Relaxed surfaces of IrRhCu2 (P4/nmm)

Miller indices refer to the conventional cell with roughly a = 2.7 Å, c = 14.2 Å. A slab's termination, or an adsorbate's site, needn't be the most stable one. Unless it was free, the lattice is the bulk crystal's, which may come from another functional.

A (001) slab (4 Cu, 2 Ir and 2 Rh atoms), relaxed in r2SCAN with the first 3 atoms held:
8
Lattice="2.7049 0 0 0 2.7049 0 0 0 26.7166" pbc="T T F"
Rh 2.029 2.029 12.106
Ir 0.676 0.676 13.98
Ir 2.029 2.029 15.894
Cu 0.676 0.676 7.207
Cu 2.029 2.029 8.736
Cu 0.676 0.676 10.331
Rh 0.676 0.676 17.768
Cu 2.029 2.029 19.49

A (001) slab (4 Cu, 2 Ir and 2 Rh atoms), relaxed in r2SCAN:
8
Lattice="2.7049 0 0 0 2.7049 0 0 0 26.7084" pbc="T T F"
Cu 2.029 2.029 7.189
Cu 0.676 0.676 8.716
Rh 2.029 2.029 10.527
Ir 0.676 0.676 12.395
Ir 2.029 2.029 14.314
Rh 0.676 0.676 16.181
Cu 2.029 2.029 17.992
Cu 0.676 0.676 19.519

A (104) slab (20 Cu, 10 Ir and 10 Rh atoms), relaxed in r2SCAN:
40
Lattice="2.7049 0 0 0 17.6549 0 0 0 23.1961" pbc="T T F"
Cu 2.029 6.094 7.229
Rh 0.676 8.382 7.212
Ir 2.029 10.668 7.303
Cu 0.676 3.983 7.37
Ir 0.676 12.946 7.4
Rh 2.029 15.24 7.438
Cu 2.029 1.879 7.469
Cu 0.676 17.439 7.502
Rh 0.676 6.697 9.345
Cu 2.029 4.465 9.355
Ir 2.029 8.998 9.394
Cu 2.029 0.296 9.524
Cu 0.676 2.387 9.468
Ir 0.676 11.333 9.514
Rh 2.029 13.664 9.536
Cu 0.676 15.881 9.582
Cu 2.029 2.831 11.492
Rh 0.676 5.073 11.503
Cu 0.676 0.75 11.569
Ir 2.029 7.376 11.569
Ir 0.676 9.699 11.627
Cu 2.029 16.326 11.628
Rh 2.029 12.003 11.693
Cu 0.676 14.245 11.704
Cu 2.029 1.194 13.614
Rh 0.676 3.412 13.66
Ir 2.029 5.742 13.682
Cu 2.029 14.688 13.728
Cu 0.676 16.78 13.672
Ir 0.676 8.078 13.802
Cu 0.676 12.61 13.841
Rh 2.029 10.378 13.851
Cu 0.676 15.197 15.727
Cu 2.029 17.291 15.694
Rh 0.676 1.836 15.758
Ir 2.029 4.13 15.796
Cu 2.029 13.093 15.827
Ir 0.676 6.407 15.893
Rh 2.029 8.693 15.984
Cu 0.676 10.982 15.967

A (103) slab (20 Cu, 10 Ir and 10 Rh atoms), relaxed in r2SCAN with the first 15 atoms held:
40
Lattice="2.7049 0 0 0 16.1394 0 0 0 25.6533" pbc="T T F"
Cu 2.029 7.055 10.718
Cu 0.676 5.014 11.096
Cu 2.029 2.966 11.469
Cu 0.676 0.925 11.846
Rh 2.029 14.846 12.121
Ir 0.676 12.546 12.348
Ir 2.029 10.213 12.555
Rh 0.676 7.913 12.782
Cu 2.029 5.695 13.056
Cu 0.676 3.654 13.434
Cu 2.029 1.606 13.807
Cu 0.676 15.704 14.184
Rh 2.029 13.486 14.459
Ir 0.676 11.186 14.686
Ir 2.029 8.853 14.893
Cu 0.676 3.556 7.299
Rh 2.029 1.371 7.47
Ir 0.676 15.254 7.745
Ir 2.029 12.977 7.933
Rh 0.676 10.707 8.12
Cu 2.029 8.454 8.398
Cu 0.676 6.383 8.742
Cu 2.029 4.368 9.143
Cu 0.676 2.303 9.508
Rh 2.029 0.087 9.775
Ir 0.676 13.909 10.042
Ir 2.029 11.573 10.217
Rh 0.676 9.273 10.44
Rh 0.676 6.538 15.139
Cu 2.029 4.338 15.406
Cu 0.676 2.304 15.77
Cu 2.029 0.233 16.117
Cu 0.676 14.278 16.508
Rh 2.029 12.053 16.799
Ir 0.676 9.793 16.989
Ir 2.029 7.521 17.173
Rh 0.676 5.261 17.444
Cu 2.029 3.099 17.698
Cu 0.676 1.059 18.027
Cu 2.029 15.154 18.299
